Relaxed structures from a DFT study of an adatom of Cl on free-standing monolayer 1T-ZrS2

They can include metastable forms and reference structures, such as a clean host or a free molecule. Learned potentials proposed many of the starting structures, and made any amorphous part.

A slab (ClS72Zr36, charge +2, net moment 1 μB), relaxed in r2SCAN+rVV10:
109
Lattice="22.0701 0 0 -11.035 19.1132 0 0 0 19" pbc="T T F"
S 20.232 1.047 7.118
S 1.955 1.129 7.137
S 16.442 1.128 7.14
S 9.198 13.675 7.14
S 7.373 16.999 7.122
S 11.022 16.998 7.118
S 0.031 4.264 7.197
S 18.366 4.263 7.197
S -1.836 7.442 7.223
S -3.679 10.618 7.242
S 0.007 10.619 7.244
S 14.706 10.601 7.25
S -5.508 13.802 7.222
S -1.835 13.81 7.243
S 1.836 13.802 7.227
S 5.521 13.774 7.201
S 12.875 13.773 7.196
S -7.327 17.008 7.196
S 3.654 17.008 7.201
S 5.552 1.085 7.265
S 9.199 1.084 7.291
S 12.846 1.085 7.268
S 3.716 4.265 7.265
S 7.373 4.257 7.313
S 11.025 4.256 7.314
S 14.681 4.264 7.266
S 1.863 7.436 7.252
S 5.539 7.425 7.292
S 9.198 7.419 7.314
S 12.858 7.423 7.29
S 16.534 7.435 7.25
S 3.691 10.602 7.254
S 7.362 10.582 7.268
S 11.033 10.582 7.266
S -3.664 17.009 7.251
S -0.008 17.009 7.253
Zr 0.137 0.079 8.417
Zr 18.258 0.08 8.423
Zr 9.199 15.771 8.424
Zr -1.836 3.196 8.576
Zr -9.185 15.925 8.576
Zr 5.513 15.925 8.58
Zr 3.73 -0.001 8.678
Zr 7.372 0.003 8.717
Zr 11.024 0.003 8.72
Zr 14.665 -0.001 8.682
Zr 1.864 3.23 8.678
Zr 5.532 3.194 8.738
Zr 12.865 3.194 8.741
Zr 16.532 3.231 8.68
Zr -3.672 6.382 8.654
Zr -0.001 6.383 8.655
Zr 3.689 6.383 8.718
Zr 14.708 6.383 8.717
Zr 5.514 9.545 8.72
Zr 9.198 9.544 8.741
Zr 12.883 9.546 8.717
Zr -5.511 9.56 8.688
Zr -1.837 9.562 8.68
Zr 1.838 9.561 8.691
Zr -7.344 12.742 8.653
Zr -3.672 12.741 8.679
Zr -0.001 12.741 8.682
Zr 3.671 12.743 8.659
Zr 7.332 12.701 8.682
Zr 11.065 12.701 8.679
Zr -5.508 15.921 8.654
Zr -1.836 15.925 8.69
Zr 1.836 15.921 8.658
Zr 9.198 3.191 8.767
Zr 7.362 6.37 8.767
Zr 11.034 6.371 8.766
S 9.2 18.054 9.881
S -0.013 2.064 10.003
S 18.41 2.066 10.005
S 7.404 14.91 10.008
S 10.995 14.91 10.005
S -9.253 18.069 10.003
S 5.58 18.07 10.008
S 3.659 2.112 10.127
S 14.738 2.113 10.129
S -1.837 5.269 10.07
S 1.82 5.304 10.127
S 16.577 5.305 10.127
S -3.67 8.485 10.116
S -0.004 8.484 10.117
S -5.522 11.693 10.115
S -1.837 11.682 10.122
S 1.848 11.692 10.119
S 5.515 11.703 10.131
S 9.199 11.707 10.129
S 12.883 11.704 10.127
S -7.39 14.888 10.069
S -3.69 14.867 10.116
S 0.015 14.868 10.119
S 3.716 14.888 10.075
S -5.531 18.037 10.126
S 1.857 18.037 10.131
S 7.351 2.111 10.182
S 11.045 2.112 10.183
S 5.504 5.31 10.182
S 9.199 5.311 10.208
S 12.893 5.311 10.183
S 3.669 8.502 10.154
S 7.351 8.509 10.184
S 11.046 8.51 10.182
S 14.728 8.503 10.152
S -1.837 18.039 10.154
Cl 9.207 18.06 11.882

A slab (ClS72Zr36, charge +1), relaxed in r2SCAN+rVV10:
109
Lattice="22.0701 0 0 -11.035 19.1132 0 0 0 19" pbc="T T F"
S 1.841 1.045 7.123
S 5.629 1.127 7.136
S 20.124 1.126 7.138
S 12.876 13.68 7.128
S -7.37 17 7.119
S 11.052 17 7.121
S -0.024 4.258 7.194
S 3.706 4.258 7.195
S -1.856 7.433 7.236
S 1.841 7.439 7.211
S 5.537 7.433 7.237
S -3.687 10.603 7.234
S -0.001 10.618 7.226
S 3.683 10.618 7.226
S 7.368 10.603 7.234
S -5.519 13.779 7.189
S -1.832 13.803 7.209
S 1.841 13.809 7.227
S 5.514 13.803 7.209
S 9.201 13.778 7.189
S -3.654 17.008 7.192
S 0.01 17.008 7.237
S 3.671 17.008 7.237
S 7.336 17.009 7.192
S 9.224 1.082 7.256
S 12.876 1.082 7.275
S 16.528 1.083 7.256
S 7.388 4.261 7.255
S 11.048 4.254 7.297
S 14.704 4.254 7.297
S 18.363 4.261 7.255
S 9.214 7.424 7.272
S 12.876 7.42 7.295
S 16.538 7.424 7.272
S 11.04 10.586 7.25
S 14.712 10.586 7.25
Zr 3.818 0.078 8.423
Zr 21.936 0.079 8.428
Zr 12.876 15.768 8.419
Zr 1.842 3.194 8.582
Zr 0.006 6.381 8.643
Zr 3.675 6.381 8.644
Zr -3.666 12.742 8.64
Zr 7.347 12.743 8.639
Zr -5.507 15.924 8.577
Zr -1.831 15.921 8.643
Zr 5.513 15.92 8.642
Zr 9.19 15.925 8.577
Zr 11.05 0.003 8.702
Zr 14.702 0.003 8.702
Zr 18.343 -0.002 8.677
Zr -1.86 3.231 8.676
Zr 5.542 3.231 8.677
Zr 9.21 3.194 8.725
Zr 12.876 3.191 8.747
Zr 16.542 3.193 8.726
Zr -3.685 6.383 8.7
Zr 7.366 6.383 8.699
Zr 11.04 6.37 8.745
Zr 14.711 6.37 8.745
Zr -5.511 9.545 8.698
Zr 9.192 9.545 8.697
Zr 12.876 9.544 8.721
Zr -1.834 9.559 8.67
Zr 1.841 9.562 8.663
Zr 5.516 9.56 8.671
Zr -7.327 12.701 8.668
Zr 0.005 12.741 8.663
Zr 3.676 12.741 8.663
Zr 11.009 12.701 8.669
Zr 1.841 15.925 8.672
Zr -3.627 19.111 8.675
S -9.192 18.05 9.875
S 0.015 2.067 10.007
S 3.667 2.066 10.005
S -7.399 14.906 10
S 11.081 14.907 10
S -5.573 18.068 10.003
S 9.254 18.068 10.005
S 7.34 2.113 10.12
S 18.413 2.114 10.12
S -1.818 5.308 10.116
S 1.841 5.275 10.064
S 5.5 5.308 10.117
S -3.665 8.504 10.133
S 0.007 8.487 10.1
S 3.674 8.487 10.1
S 7.347 8.504 10.133
S -5.509 11.701 10.112
S -1.844 11.692 10.099
S 1.841 11.681 10.104
S 5.525 11.692 10.099
S 9.191 11.701 10.112
S 12.876 11.705 10.113
S -3.709 14.884 10.061
S -0.01 14.866 10.1
S 3.692 14.866 10.1
S 7.39 14.884 10.061
S -1.85 18.036 10.117
S 1.841 18.038 10.136
S 5.531 18.036 10.117
S 11.031 2.112 10.165
S 14.721 2.111 10.165
S 9.183 5.313 10.164
S 12.876 5.311 10.187
S 16.569 5.313 10.164
S 11.028 8.509 10.161
S 14.724 8.509 10.162
Cl -9.193 18.05 11.881

A slab (ClS72Zr36, charge +1), relaxed in r2SCAN+rVV10:
109
Lattice="22.0701 0 0 -11.035 19.1132 0 0 0 19" pbc="T T F"
S -3.648 10.605 7.618
S 14.694 10.611 7.631
S -5.497 13.826 7.605
S -1.797 13.813 7.628
S -3.647 17.02 7.648
S 5.496 1.087 7.749
S 9.205 1.08 7.689
S 12.909 1.06 7.731
S 7.326 4.249 7.735
S 11.019 4.259 7.698
S 14.691 4.264 7.679
S -1.798 7.393 7.728
S 5.489 7.409 7.749
S 9.17 7.446 7.726
S 16.572 7.419 7.653
S 12.843 7.457 7.67
S 0.026 10.605 7.68
S 3.678 10.616 7.721
S 7.351 10.61 7.744
S 11.001 10.607 7.7
S 1.874 13.82 7.696
S 9.211 13.766 7.749
S 12.825 13.832 7.691
S 0.046 17.005 7.677
S -7.307 17.071 7.667
S 16.568 1.07 7.835
S 3.609 4.2 7.84
S 18.457 4.208 7.794
S 1.823 7.389 7.772
S 5.533 13.857 7.787
S 3.745 17.015 7.808
S -0.016 4.172 7.904
S 7.43 17.09 8.027
S 10.977 17.126 8.004
S 1.649 0.961 8.096
S 20.302 0.928 8.179
Zr -5.496 9.569 9.041
Zr -7.312 12.748 9.034
Zr -3.654 12.743 9.028
Zr -9.049 15.963 9.018
Zr 7.362 0.006 9.137
Zr 11.015 0.013 9.124
Zr 9.191 3.19 9.148
Zr 12.851 3.206 9.15
Zr -3.669 6.389 9.142
Zr 11.023 6.37 9.141
Zr 14.704 6.395 9.083
Zr 12.905 9.534 9.134
Zr -1.827 9.552 9.106
Zr 11.038 12.609 9.118
Zr 0.005 12.737 9.106
Zr -5.445 15.94 9.095
Zr -1.81 15.932 9.078
Zr 1.845 15.929 9.147
Zr 3.691 0.051 9.228
Zr 5.519 3.196 9.216
Zr 16.513 3.279 9.163
Zr 3.652 6.345 9.223
Zr 7.342 6.357 9.176
Zr 1.831 9.544 9.16
Zr 5.485 9.525 9.158
Zr 9.165 9.514 9.211
Zr 3.663 12.739 9.155
Zr 7.296 12.681 9.204
Zr 9.166 15.76 9.184
Zr 14.643 0.021 9.274
Zr -0.001 6.356 9.259
Zr 5.502 15.936 9.329
Zr 18.244 0.169 9.394
Zr 1.82 3.137 9.378
Zr -1.836 3.186 9.385
Zr 10.993 18.923 9.855
S -3.696 8.539 10.539
S 14.74 8.524 10.533
S -5.501 11.697 10.48
S -1.852 11.697 10.519
S 12.914 11.697 10.536
S -7.293 14.847 10.499
S -3.648 14.845 10.508
S 7.385 2.11 10.603
S 11.027 2.128 10.58
S 14.669 2.188 10.621
S 5.53 5.316 10.647
S 9.204 5.312 10.594
S 12.88 5.343 10.561
S 16.513 5.392 10.58
S -0.021 8.537 10.612
S 3.667 8.51 10.623
S 7.34 8.49 10.625
S 11.058 8.497 10.587
S 1.822 11.688 10.58
S 5.492 11.658 10.623
S 9.223 11.672 10.615
S -0.01 14.861 10.55
S -5.443 18.01 10.584
S -1.823 18.033 10.553
S 1.789 18.042 10.626
S 3.746 2.106 10.725
S -1.884 5.386 10.701
S 1.842 5.351 10.723
S 3.634 14.84 10.652
S 7.348 14.783 10.681
S 11.29 14.839 10.734
S 18.233 2.322 10.756
S -8.95 17.906 10.762
S 5.434 18.067 10.764
S 0.01 2.192 10.911
S 10.225 16.538 11.328
Cl 8.852 18.821 11.395

A slab (ClS72Zr36, net moment 1 μB), relaxed in r2SCAN+rVV10:
109
Lattice="22.0701 0 0 -11.035 19.1132 0 0 0 19" pbc="T T F"
S 9.186 1.066 7.112
S 12.887 1.059 7.1
S 14.732 4.237 7.112
S 11.029 4.25 7.103
S -1.822 7.414 7.129
S 1.832 7.414 7.146
S 5.506 7.426 7.137
S 9.188 7.438 7.118
S 12.869 7.438 7.103
S 16.562 7.425 7.099
S -3.675 10.618 7.088
S 0.006 10.612 7.097
S 3.679 10.619 7.114
S 7.358 10.633 7.137
S 14.705 10.626 7.111
S -5.534 13.825 7.132
S -1.84 13.806 7.085
S 1.849 13.804 7.097
S 5.531 13.821 7.147
S -3.704 16.995 7.132
S 0.004 16.989 7.089
S 3.704 16.986 7.13
S 16.592 1.049 7.173
S 5.507 1.088 7.182
S 0.015 4.213 7.231
S 3.649 4.214 7.226
S 7.329 4.242 7.152
S 18.423 4.221 7.172
S 11.026 10.647 7.151
S 9.21 13.848 7.225
S 12.847 13.802 7.181
S 7.394 16.995 7.232
S -7.403 17.017 7.251
S 1.684 0.971 7.529
S 20.401 0.964 7.507
S 11.037 17.171 7.529
Zr 11.048 0.002 8.526
Zr 12.877 3.185 8.534
Zr 11.039 6.369 8.549
Zr 14.716 6.37 8.533
Zr -5.512 9.545 8.525
Zr -1.837 9.556 8.538
Zr -3.672 12.74 8.525
Zr 0.003 12.741 8.528
Zr -1.833 15.924 8.526
Zr 1.842 15.927 8.539
Zr 3.748 0.067 8.634
Zr 9.204 3.189 8.557
Zr 16.549 3.188 8.6
Zr -3.67 6.369 8.567
Zr -0.007 6.369 8.62
Zr 3.665 6.38 8.594
Zr 7.36 6.381 8.567
Zr 12.876 9.549 8.556
Zr 1.837 9.558 8.555
Zr 5.511 9.561 8.558
Zr 9.189 9.55 8.567
Zr -7.333 12.719 8.588
Zr 3.676 12.745 8.555
Zr 7.342 12.751 8.594
Zr 12.851 15.834 8.634
Zr -5.511 15.924 8.624
Zr 5.517 15.937 8.621
Zr -3.646 19.106 8.589
Zr 3.685 19.108 8.568
Zr 18.394 0.014 8.675
Zr 1.834 3.191 8.728
Zr 5.533 3.22 8.667
Zr 20.221 3.178 8.674
Zr 11.013 12.712 8.666
Zr 9.189 15.93 8.728
Zr -11.012 19.101 9.391
S 7.399 2.122 10.032
S 11.045 2.119 9.979
S 14.687 2.127 10.003
S 5.531 5.347 10.05
S 9.206 5.313 9.996
S 12.877 5.309 9.978
S 16.538 5.332 10.002
S -3.681 8.514 9.983
S -0.007 8.53 10.008
S 3.674 8.519 10.011
S 7.352 8.498 10.007
S 11.038 8.485 9.995
S 14.723 8.49 9.978
S 12.897 11.646 10.031
S -5.491 11.663 9.987
S -1.837 11.686 9.97
S 1.827 11.688 9.986
S 5.496 11.673 10.011
S 9.171 11.651 10.049
S -3.645 14.847 9.996
S -0.003 14.862 9.97
S 3.645 14.855 10.009
S -1.81 18.038 9.988
S 1.822 18.046 9.984
S 3.734 2.139 10.136
S 18.333 2.159 10.1
S -1.865 5.374 10.064
S 1.848 5.38 10.091
S -7.315 14.805 10.056
S 7.301 14.824 10.092
S 11.05 14.81 10.136
S -5.444 18.047 10.057
S 5.45 18.043 10.065
S -8.875 17.867 10.23
S -0.031 2.382 10.278
S 8.958 17.951 10.278
Cl -10.501 18.808 11.915

A slab (ClS72Zr36, net moment 1 μB), relaxed in r2SCAN+rVV10:
109
Lattice="22.0701 0 0 -11.035 19.1132 0 0 0 19" pbc="T T F"
S 1.87 1.082 6.997
S 5.526 1.065 7.041
S 12.868 1.068 7.044
S 16.522 1.088 6.996
S 20.235 1.091 6.979
S 7.361 4.248 7.05
S 0.007 4.261 7.037
S 3.683 4.252 7.044
S 18.385 4.262 7.043
S 5.519 7.429 7.045
S 9.2 7.427 7.048
S 3.674 10.612 7.04
S 7.358 10.609 7.028
S 11.042 10.609 7.036
S -5.508 13.8 7.05
S 1.83 13.801 7.041
S 5.511 13.793 7.011
S 9.201 13.77 6.977
S 12.886 13.791 7.021
S -7.339 16.992 7.025
S -3.672 16.99 7.049
S -0.005 16.992 7.047
S 3.664 16.995 7.019
S 7.337 16.983 6.964
S 11.06 16.984 6.97
S 9.198 1.065 7.05
S 11.036 4.249 7.055
S 14.711 4.255 7.055
S -1.84 7.439 7.062
S 1.839 7.435 7.053
S 12.878 7.43 7.057
S 16.553 7.436 7.066
S -3.676 10.617 7.069
S -0.004 10.617 7.061
S 14.721 10.612 7.055
S -1.84 13.802 7.06
Zr 0.023 0.013 8.378
Zr 18.37 0.014 8.368
Zr -9.194 15.929 8.444
Zr 5.518 15.929 8.438
Zr 9.196 15.898 8.357
Zr 7.358 0.001 8.487
Zr 11.035 0.002 8.489
Zr -1.836 3.185 8.463
Zr 1.84 3.189 8.48
Zr 5.519 3.185 8.484
Zr 9.198 3.187 8.495
Zr 12.877 3.186 8.493
Zr 16.557 3.188 8.489
Zr -3.676 6.371 8.501
Zr 0.001 6.372 8.493
Zr 3.68 6.371 8.489
Zr 7.359 6.371 8.489
Zr 11.037 6.372 8.496
Zr 14.715 6.371 8.503
Zr -5.516 9.557 8.509
Zr -1.838 9.557 8.51
Zr 1.841 9.557 8.494
Zr 5.519 9.555 8.476
Zr 9.198 9.558 8.476
Zr 12.876 9.556 8.49
Zr -7.354 12.744 8.482
Zr -3.677 12.742 8.505
Zr 0.001 12.742 8.498
Zr 3.679 12.744 8.467
Zr 7.352 12.741 8.455
Zr 11.041 12.742 8.465
Zr -5.516 15.928 8.482
Zr -1.838 15.929 8.495
Zr 1.84 15.928 8.475
Zr -7.354 19.111 8.475
Zr 3.676 19.111 8.473
S 9.194 18.047 9.809
S -0.004 2.093 9.884
S 3.674 2.119 9.916
S 7.355 2.124 9.929
S 11.037 2.122 9.932
S 14.721 2.115 9.922
S 18.401 2.088 9.883
S -1.835 5.293 9.926
S 1.841 5.303 9.927
S 5.518 5.308 9.927
S 9.195 5.311 9.933
S 12.874 5.307 9.938
S 16.556 5.301 9.938
S -3.677 8.492 9.947
S 0.007 8.492 9.94
S 3.686 8.497 9.927
S 7.358 8.501 9.92
S 11.032 8.501 9.928
S 14.709 8.497 9.942
S -5.524 11.687 9.939
S -1.835 11.684 9.945
S 1.851 11.686 9.927
S 5.526 11.69 9.906
S 9.195 11.693 9.901
S 12.867 11.691 9.918
S -7.37 14.875 9.909
S -3.681 14.873 9.934
S 0.009 14.872 9.929
S 3.695 14.873 9.899
S 7.381 14.886 9.858
S 11.012 14.888 9.865
S -9.223 18.057 9.875
S -5.524 18.053 9.921
S -1.838 18.055 9.931
S 1.85 18.051 9.919
S 5.549 18.056 9.868
Cl 9.178 18.037 12.036

A slab (ClS72Zr36, net moment 1 μB), relaxed in r2SCAN+rVV10:
109
Lattice="22.0701 0 0 -11.035 19.1132 0 0 0 19" pbc="T T F"
S 11.036 4.239 6.931
S 9.189 7.439 6.931
S 12.884 7.439 6.931
S -3.674 10.621 6.937
S 0.001 10.61 6.933
S 3.676 10.623 6.939
S -1.846 13.809 6.932
S 1.849 13.81 6.934
S 0.003 16.986 6.937
S 12.9 1.05 6.959
S 9.175 1.051 6.957
S 7.312 4.222 6.983
S 14.76 4.222 6.983
S -1.82 7.402 6.998
S 1.823 7.403 6.998
S 5.496 7.42 6.959
S 16.576 7.42 6.959
S 7.359 10.647 6.96
S 14.714 10.645 6.959
S 11.036 10.672 6.984
S -5.535 13.835 6.996
S 5.538 13.837 7.002
S -3.713 16.991 6.995
S 3.717 16.99 7.001
S 5.437 1.035 7.11
S 16.635 1.033 7.113
S 3.614 4.192 7.112
S 18.458 4.192 7.111
S 9.213 13.89 7.114
S 12.859 13.888 7.111
S 0.001 4.185 7.175
S -7.411 17.022 7.173
S 7.412 17.021 7.179
S 1.633 0.943 7.604
S 20.44 0.942 7.605
S 11.035 17.231 7.605
Zr 11.036 -0.001 8.374
Zr 9.195 3.184 8.379
Zr 12.878 3.184 8.378
Zr -3.669 6.368 8.444
Zr 3.671 6.367 8.445
Zr 7.355 6.372 8.379
Zr 11.037 6.372 8.36
Zr 14.718 6.371 8.379
Zr -5.515 9.558 8.375
Zr -1.837 9.556 8.387
Zr 1.841 9.557 8.388
Zr 5.517 9.558 8.376
Zr 9.196 9.561 8.38
Zr 12.877 9.56 8.38
Zr -3.677 12.744 8.386
Zr 0.002 12.743 8.36
Zr 3.681 12.744 8.39
Zr -7.355 12.752 8.444
Zr 7.357 12.752 8.448
Zr -1.839 15.929 8.386
Zr 1.842 15.929 8.389
Zr -3.685 19.109 8.442
Zr 3.687 19.109 8.447
Zr 5.515 3.184 8.515
Zr 16.558 3.183 8.514
Zr 0.002 6.367 8.498
Zr 11.036 12.748 8.515
Zr -5.52 15.931 8.495
Zr 5.524 15.932 8.505
Zr -1.832 3.182 8.695
Zr 1.834 3.182 8.697
Zr -9.195 15.936 8.694
Zr 9.198 15.936 8.701
Zr -7.362 19.111 8.695
Zr 7.365 19.111 8.699
Zr 0.004 0.001 9.642
S 11.036 2.124 9.817
S 9.207 5.316 9.81
S 12.866 5.316 9.81
S -3.681 8.531 9.842
S 3.684 8.531 9.842
S 7.357 8.496 9.818
S 11.036 8.484 9.811
S 14.716 8.496 9.818
S -5.487 11.66 9.841
S -1.827 11.688 9.817
S 1.829 11.687 9.819
S 5.49 11.659 9.844
S 0 14.854 9.818
S -1.805 18.038 9.84
S 1.807 18.039 9.843
S 7.411 2.127 9.881
S 14.662 2.129 9.883
S 5.548 5.354 9.882
S 16.525 5.354 9.882
S 0.001 8.554 9.861
S 9.174 11.633 9.884
S 12.9 11.634 9.883
S -3.627 14.838 9.859
S 3.628 14.837 9.865
S -1.865 5.438 9.986
S 1.868 5.439 9.986
S -7.257 14.779 9.984
S 7.261 14.779 9.99
S -5.39 18.011 9.984
S 5.394 18.013 9.99
S 3.774 2.178 10.078
S 18.299 2.18 10.077
S 11.039 14.758 10.079
S 0 2.516 10.293
S -8.853 17.855 10.292
S 8.861 17.859 10.295
Cl 0.009 0.001 12.069

A slab (ClS72Zr36, net moment 1 μB), relaxed in r2SCAN+rVV10:
109
Lattice="22.0701 0 0 -11.035 19.1132 0 0 0 19" pbc="T T F"
S 1.84 1.085 6.966
S 5.549 1.08 6.983
S 9.203 1.066 7.029
S 12.876 1.066 7.035
S 16.549 1.066 7.029
S 20.203 1.08 6.983
S 11.039 4.25 7.038
S 14.713 4.25 7.038
S -0.007 4.258 7.014
S 3.688 4.257 7.014
S 7.363 4.252 7.029
S 18.388 4.252 7.029
S -1.841 7.436 7.032
S 1.841 7.438 7.028
S 5.523 7.436 7.032
S 9.2 7.433 7.035
S 12.876 7.431 7.038
S 16.552 7.433 7.035
S -3.676 10.616 7.032
S 0.002 10.62 7.035
S 3.68 10.619 7.035
S 7.358 10.615 7.032
S 11.036 10.613 7.03
S 14.715 10.614 7.03
S -5.512 13.793 7.015
S -1.834 13.803 7.028
S 1.841 13.805 7.035
S 5.516 13.803 7.028
S 9.194 13.793 7.014
S 12.876 13.771 6.984
S -7.336 16.979 6.966
S -3.665 16.993 7.014
S 0.005 16.992 7.032
S 3.676 16.992 7.031
S 7.346 16.993 7.014
S 11.017 16.98 6.966
Zr 3.704 0.015 8.363
Zr 22.048 0.015 8.367
Zr 1.841 3.185 8.438
Zr -5.518 15.93 8.44
Zr 9.198 15.929 8.438
Zr 12.875 15.901 8.365
Zr 11.038 0.001 8.472
Zr 14.715 0.001 8.472
Zr 18.391 -0.002 8.463
Zr -1.836 3.19 8.463
Zr 5.518 3.191 8.464
Zr 9.197 3.186 8.472
Zr 12.876 3.187 8.48
Zr 16.554 3.187 8.472
Zr -3.677 6.372 8.472
Zr 0.003 6.371 8.464
Zr 3.678 6.372 8.464
Zr 7.359 6.373 8.472
Zr 11.037 6.372 8.481
Zr 14.715 6.372 8.48
Zr -5.516 9.557 8.472
Zr -1.838 9.557 8.476
Zr 1.84 9.558 8.475
Zr 5.519 9.558 8.475
Zr 9.198 9.557 8.473
Zr 12.876 9.558 8.473
Zr -7.351 12.743 8.465
Zr -3.677 12.745 8.465
Zr 0.002 12.743 8.475
Zr 3.68 12.743 8.475
Zr 7.358 12.745 8.464
Zr 11.033 12.742 8.465
Zr -1.839 15.928 8.464
Zr 1.841 15.929 8.475
Zr 5.52 15.928 8.464
Zr -3.673 19.111 8.464
S -9.194 18.053 9.805
S 0.009 2.097 9.866
S 3.672 2.096 9.865
S 7.351 2.12 9.903
S 11.034 2.123 9.915
S 14.718 2.123 9.915
S 18.401 2.12 9.903
S -1.834 5.304 9.907
S 1.841 5.298 9.896
S 5.515 5.305 9.907
S 9.195 5.309 9.915
S 12.876 5.31 9.92
S 16.557 5.309 9.915
S -3.678 8.495 9.914
S 0.002 8.491 9.911
S 3.68 8.491 9.911
S 7.359 8.495 9.914
S 11.037 8.499 9.916
S 14.715 8.498 9.916
S -5.519 11.687 9.907
S -1.841 11.684 9.912
S 1.841 11.681 9.915
S 5.523 11.684 9.911
S 9.2 11.687 9.907
S 12.876 11.69 9.904
S -7.376 14.888 9.867
S -3.688 14.873 9.896
S -0.002 14.869 9.911
S 3.684 14.869 9.911
S 7.369 14.873 9.896
S 11.057 14.888 9.866
S -5.545 18.061 9.866
S -1.844 18.052 9.907
S 1.841 18.053 9.914
S 5.526 18.052 9.906
S 9.225 18.059 9.866
Cl -9.186 18.052 12.034

A slab (ClS72Zr36, charge +1), relaxed in HSE06:
109
Lattice="22.0655 0 0 -11.0328 19.1093 0 0 0 19" pbc="T T F"
S 1.836 1.026 7.126
S 5.614 1.116 7.108
S 20.128 1.115 7.122
S 3.702 4.248 7.15
S 12.87 13.687 7.124
S -7.387 16.999 7.128
S -3.662 17.004 7.15
S 11.06 17 7.135
S 9.221 1.082 7.205
S 12.877 1.082 7.226
S 16.529 1.08 7.219
S -0.027 4.247 7.155
S 7.387 4.257 7.205
S 18.359 4.254 7.215
S -1.859 7.425 7.183
S 1.839 7.432 7.153
S 5.538 7.429 7.182
S 9.216 7.423 7.227
S 16.531 7.419 7.227
S -3.692 10.599 7.183
S -0.003 10.613 7.164
S 3.685 10.615 7.168
S 7.372 10.603 7.191
S 11.04 10.587 7.22
S 14.704 10.585 7.215
S -5.528 13.776 7.155
S -1.837 13.799 7.153
S 1.843 13.806 7.168
S 5.52 13.802 7.166
S 9.206 13.778 7.168
S 0.01 17.004 7.182
S 3.676 17.005 7.191
S 7.342 17.005 7.168
S 11.048 4.254 7.25
S 14.702 4.252 7.255
S 12.874 7.419 7.255
Zr 3.825 0.083 8.427
Zr 21.92 0.082 8.438
Zr 12.872 15.755 8.441
Zr 1.84 3.191 8.538
Zr -5.509 15.92 8.539
Zr 11.05 0.001 8.64
Zr -1.864 3.234 8.636
Zr 5.545 3.234 8.624
Zr -3.685 6.382 8.645
Zr 0.006 6.378 8.583
Zr 3.674 6.379 8.58
Zr 7.365 6.382 8.64
Zr -5.509 9.54 8.645
Zr -1.834 9.556 8.603
Zr 1.84 9.558 8.593
Zr 5.514 9.556 8.607
Zr -7.324 12.69 8.636
Zr -3.666 12.738 8.583
Zr 0.005 12.737 8.593
Zr 3.675 12.736 8.6
Zr 7.345 12.738 8.597
Zr 11.004 12.69 8.645
Zr -1.831 15.914 8.579
Zr 1.84 15.919 8.607
Zr 5.512 15.914 8.597
Zr 9.189 15.92 8.554
Zr -3.619 19.107 8.624
Zr 7.299 19.107 8.643
Zr 14.696 0 8.65
Zr 9.21 3.192 8.668
Zr 12.873 3.189 8.694
Zr 16.536 3.192 8.681
Zr 11.038 6.367 8.694
Zr 14.708 6.367 8.697
Zr 9.189 9.54 8.651
Zr 12.873 9.537 8.68
S -9.189 18.051 9.893
S 0.01 2.089 9.975
S 3.675 2.088 9.967
S 1.841 5.282 10
S 0.008 8.487 10.026
S 3.671 8.485 10.026
S -1.839 11.686 10.026
S 1.838 11.676 10.028
S 5.516 11.683 10.035
S -7.377 14.886 9.976
S -3.697 14.875 10
S -0.009 14.859 10.026
S 3.683 14.858 10.035
S 7.377 14.874 10.017
S 11.063 14.886 9.985
S -5.546 18.061 9.967
S 9.23 18.061 9.983
S 7.344 2.116 10.058
S 11.028 2.107 10.101
S 14.714 2.108 10.109
S 18.402 2.118 10.074
S -1.817 5.316 10.058
S 5.498 5.312 10.051
S 9.179 5.309 10.101
S 12.872 5.307 10.13
S 16.566 5.313 10.108
S -3.659 8.502 10.068
S 7.339 8.498 10.07
S 11.023 8.501 10.109
S 14.725 8.503 10.107
S -5.497 11.69 10.058
S 9.18 11.687 10.068
S 12.876 11.69 10.074
S -1.842 18.028 10.051
S 1.837 18.029 10.07
S 5.519 18.028 10.067
Cl -9.186 18.063 11.892
